Relaxed crystal structures

U2W2C3 (C2/m), relaxed in r2SCAN:
{"group": "C2/m", "cell": {"a": 11.402, "b": 3.228, "c": 5.637, "beta": 104.27}, "sites": [["U", "4i", 0.397, 0, 0.663], ["W", "4i", 0.1553, 0, 0.8777], ["C", "2a", 0, 0, 0], ["C", "4i", 0.2567, 0, 0.2588]]}

Ta2Be2C3 (R-3m), relaxed in r2SCAN:
{"group": "R-3m", "cell": {"a": 3.126, "c": 23.155}, "sites": [["Ta", "6c", 0, 0, 0.3865], ["Be", "6c", 0, 0, 0.1385], ["C", "3a", 0, 0, 0], ["C", "6c", 0, 0, 0.2185]]}

W2Be2C3 (P63/mmc), relaxed in r2SCAN:
{"group": "P6_3/mmc", "cell": {"a": 2.965, "c": 16.053}, "sites": [["W", "4e", 0, 0, 0.163], ["Be", "4f", "1/3", "2/3", 0.9592], ["C", "2c", "1/3", "2/3", 0.25], ["C", "4f", "1/3", "2/3", 0.0757]]}

Ta2Be2C3 (P63/mmc), relaxed in r2SCAN:
{"group": "P6_3/mmc", "cell": {"a": 3.057, "c": 16.227}, "sites": [["Ta", "4e", 0, 0, 0.1617], ["Be", "4f", "1/3", "2/3", 0.9583], ["C", "2c", "1/3", "2/3", 0.25], ["C", "4f", "1/3", "2/3", 0.0744]]}

TaC (P63/mmc), relaxed in r2SCAN:
{"group": "P6_3/mmc", "cell": {"a": 3.095, "c": 5.346}, "sites": [["C", "2a", 0, 0, 0], ["Ta", "2c", "1/3", "2/3", 0.25]]}

Re2Be2C3 (P63/mmc), relaxed in r2SCAN:
{"group": "P6_3/mmc", "cell": {"a": 2.978, "c": 15.655}, "sites": [["Re", "4e", 0, 0, 0.1642], ["Be", "4f", "1/3", "2/3", 0.9585], ["C", "2c", "1/3", "2/3", 0.25], ["C", "4f", "1/3", "2/3", 0.0763]]}

W2Be2C3 (P-6m2), relaxed in r2SCAN:
{"group": "P-6m2", "cell": {"a": 2.964, "c": 16.065}, "sites": [["W", "1a", 0, 0, 0], ["W", "1b", 0, 0, 0.5], ["W", "2g", 0, 0, 0.3252], ["Be", "2i", "2/3", "1/3", 0.1222], ["Be", "2h", "1/3", "2/3", 0.2041], ["C", "2h", "1/3", "2/3", 0.0868], ["C", "2i", "2/3", "1/3", 0.2381], ["C", "2i", "2/3", "1/3", 0.4125]]}

W2Be2C3 (R-3m), relaxed in r2SCAN:
{"group": "R-3m", "cell": {"a": 2.967, "c": 23.902}, "sites": [["W", "6c", 0, 0, 0.3907], ["Be", "6c", 0, 0, 0.1942], ["C", "3a", 0, 0, 0], ["C", "6c", 0, 0, 0.1159]]}
